Relaxed crystal structures

BaCrO2 (Cmcm), relaxed in r2SCAN:
{"group": "Cmcm", "cell": {"a": 3.895, "b": 17.296, "c": 3.998}, "sites": [["Ba", "4c", 0, 0.331, 0.25], ["Cr", "4c", 0, 0.0603, 0.25], ["O", "4c", 0, 0.1754, 0.25], ["O", "4c", 0, 0.9459, 0.25]]}

Ba4CrO5 (Cmcm), relaxed in r2SCAN:
{"group": "Cmcm", "cell": {"a": 3.903, "b": 50.45, "c": 3.972}, "sites": [["Ba", "4c", 0, 0.1132, 0.25], ["Ba", "4c", 0, 0.2226, 0.25], ["Ba", "4c", 0, 0.3321, 0.25], ["Ba", "4c", 0, 0.4419, 0.25], ["Cr", "4c", 0, 0.0206, 0.25], ["O", "4c", 0, 0.06, 0.25], ["O", "4c", 0, 0.168, 0.25], ["O", "4c", 0, 0.2774, 0.25], ["O", "4c", 0, 0.387, 0.25], ["O", "4c", 0, 0.9814, 0.25]]}
